Relaxed structures from a DFT study of BAs (F-43m); in tension along [111]

They can include metastable forms, forms that only their symmetry keeps from distorting, and reference structures, such as a clean host or a free molecule. Many lattices were held, and may come from another functional.

The crystal (BAs), relaxed in r2SCAN with its tensile strain held at 1% and its other strains free:
{"group": "R3m", "cell": {"a": 3.381, "c": 8.372}, "sites": [["As", "3a", 0, 0, 0.7503], ["B", "3a", 0, 0, 0.9997]]}

The crystal (BAs), relaxed in r2SCAN with its tensile strain held at 2.5% and its other strains free:
{"group": "R3m", "cell": {"a": 3.377, "c": 8.497}, "sites": [["As", "3a", 0, 0, 0.7506], ["B", "3a", 0, 0, 0.9994]]}

The crystal (BAs), relaxed in r2SCAN with its tensile strain held at 5% and its other strains free:
{"group": "R3m", "cell": {"a": 3.372, "c": 8.704}, "sites": [["As", "3a", 0, 0, 0.7509], ["B", "3a", 0, 0, 0.9991]]}

The crystal (BAs), relaxed in r2SCAN with its tensile strain held at 7.5% and its other strains free:
{"group": "R3m", "cell": {"a": 3.368, "c": 8.911}, "sites": [["As", "3a", 0, 0, 0.2492], ["B", "3a", 0, 0, 0.0008]]}

The crystal (BAs), relaxed in r2SCAN with its tensile strain held at 10% and its other strains free:
{"group": "R3m", "cell": {"a": 3.365, "c": 9.118}, "sites": [["As", "3a", 0, 0, 0.2497], ["B", "3a", 0, 0, 0.0003]]}

The crystal (BAs), relaxed in r2SCAN with its tensile strain held at 12.5% and its other strains free:
{"group": "R3m", "cell": {"a": 3.363, "c": 9.326}, "sites": [["As", "3a", 0, 0, 0.2506], ["B", "3a", 0, 0, 0.9994]]}

The crystal (BAs), relaxed in r2SCAN with its tensile strain held at 17.5% and its other strains free:
{"group": "R3m", "cell": {"a": 3.361, "c": 9.74}, "sites": [["As", "3a", 0, 0, 0.2543], ["B", "3a", 0, 0, 0.9957]]}

The crystal (BAs), relaxed in r2SCAN with its tensile strain held at 16.25% and its other strains free:
{"group": "R3m", "cell": {"a": 3.362, "c": 9.637}, "sites": [["As", "3a", 0, 0, 0.747], ["B", "3a", 0, 0, 0.003]]}

The crystal (BAs), relaxed in r2SCAN with its tensile strain held at 15% and its other strains free:
{"group": "R3m", "cell": {"a": 3.362, "c": 9.533}, "sites": [["As", "3a", 0, 0, 0.7479], ["B", "3a", 0, 0, 0.0021]]}

The crystal (BAs), relaxed in PBEsol with its tensile strain held at 1% and its other strains free:
{"group": "R3m", "cell": {"a": 3.367, "c": 8.339}, "sites": [["As", "3a", 0, 0, 0.7503], ["B", "3a", 0, 0, 0.9997]]}

The crystal (BAs), relaxed in PBEsol with its tensile strain held at 2.5% and its other strains free:
{"group": "R3m", "cell": {"a": 3.362, "c": 8.463}, "sites": [["As", "3a", 0, 0, 0.2493], ["B", "3a", 0, 0, 0.0007]]}

The crystal (BAs), relaxed in PBEsol with its tensile strain held at 5% and its other strains free:
{"group": "R3m", "cell": {"a": 3.356, "c": 8.669}, "sites": [["As", "3a", 0, 0, 0.2489], ["B", "3a", 0, 0, 0.0011]]}

The crystal (BAs), relaxed in PBEsol with its tensile strain held at 7.5% and its other strains free:
{"group": "R3m", "cell": {"a": 3.353, "c": 8.875}, "sites": [["As", "3a", 0, 0, 0.7511], ["B", "3a", 0, 0, 0.9989]]}

The crystal (BAs), relaxed in PBEsol with its tensile strain held at 10% and its other strains free:
{"group": "R3m", "cell": {"a": 3.349, "c": 9.082}, "sites": [["As", "3a", 0, 0, 0.7508], ["B", "3a", 0, 0, 0.9992]]}

The crystal (BAs), relaxed in PBEsol with its tensile strain held at 12.5% and its other strains free:
{"group": "R3m", "cell": {"a": 3.347, "c": 9.288}, "sites": [["As", "3a", 0, 0, 0.2499], ["B", "3a", 0, 0, 0.0001]]}

The crystal (BAs), relaxed in PBEsol with its tensile strain held at 17.5% and its other strains free:
{"group": "R3m", "cell": {"a": 3.345, "c": 9.701}, "sites": [["As", "3a", 0, 0, 0.7472], ["B", "3a", 0, 0, 0.0028]]}

The crystal (BAs), relaxed in PBEsol with its tensile strain held at 15% and its other strains free:
{"group": "R3m", "cell": {"a": 3.346, "c": 9.495}, "sites": [["As", "3a", 0, 0, 0.7489], ["B", "3a", 0, 0, 0.0011]]}

The crystal (BAs), relaxed in PBEsol with its tensile strain held at 20% and its other strains free:
{"group": "R3m", "cell": {"a": 3.345, "c": 9.908}, "sites": [["As", "3a", 0, 0, 0.2561], ["B", "3a", 0, 0, 0.9939]]}

The crystal (BAs), relaxed in RPBE with its tensile strain held at 1% and its other strains free:
{"group": "R3m", "cell": {"a": 3.419, "c": 8.466}, "sites": [["As", "3a", 0, 0, 0.2497], ["B", "3a", 0, 0, 0.0003]]}

The crystal (BAs), relaxed in RPBE with its tensile strain held at 2.5% and its other strains free:
{"group": "R3m", "cell": {"a": 3.415, "c": 8.591}, "sites": [["As", "3a", 0, 0, 0.2494], ["B", "3a", 0, 0, 0.0006]]}

The crystal (BAs), relaxed in RPBE with its tensile strain held at 5% and its other strains free:
{"group": "R3m", "cell": {"a": 3.41, "c": 8.801}, "sites": [["As", "3a", 0, 0, 0.7508], ["B", "3a", 0, 0, 0.9992]]}

The crystal (BAs), relaxed in RPBE with its tensile strain held at 7.5% and its other strains free:
{"group": "R3m", "cell": {"a": 3.407, "c": 9.011}, "sites": [["As", "3a", 0, 0, 0.2493], ["B", "3a", 0, 0, 0.0007]]}

The crystal (BAs), relaxed in RPBE with its tensile strain held at 10% and its other strains free:
{"group": "R3m", "cell": {"a": 3.404, "c": 9.22}, "sites": [["As", "3a", 0, 0, 0.7502], ["B", "3a", 0, 0, 0.9998]]}

The crystal (BAs), relaxed in RPBE with its tensile strain held at 12.5% and its other strains free:
{"group": "R3m", "cell": {"a": 3.403, "c": 9.43}, "sites": [["As", "3a", 0, 0, 0.2507], ["B", "3a", 0, 0, 0.9993]]}

The crystal (BAs), relaxed in RPBE with its tensile strain held at 17.5% and its other strains free:
{"group": "R3m", "cell": {"a": 3.4, "c": 9.849}, "sites": [["As", "3a", 0, 0, 0.7453], ["B", "3a", 0, 0, 0.0047]]}

The crystal (BAs), relaxed in RPBE with its tensile strain held at 16.25% and its other strains free:
{"group": "R3m", "cell": {"a": 3.401, "c": 9.744}, "sites": [["As", "3a", 0, 0, 0.7468], ["B", "3a", 0, 0, 0.0032]]}

The crystal (BAs), relaxed in RPBE with its tensile strain held at 15% and its other strains free:
{"group": "R3m", "cell": {"a": 3.401, "c": 9.639}, "sites": [["As", "3a", 0, 0, 0.7477], ["B", "3a", 0, 0, 0.0023]]}

The crystal (BAs), relaxed in RPBE with its tensile strain held at 14.3% and its other strains free:
{"group": "R3m", "cell": {"a": 3.402, "c": 9.581}, "sites": [["As", "3a", 0, 0, 0.2518], ["B", "3a", 0, 0, 0.9982]]}
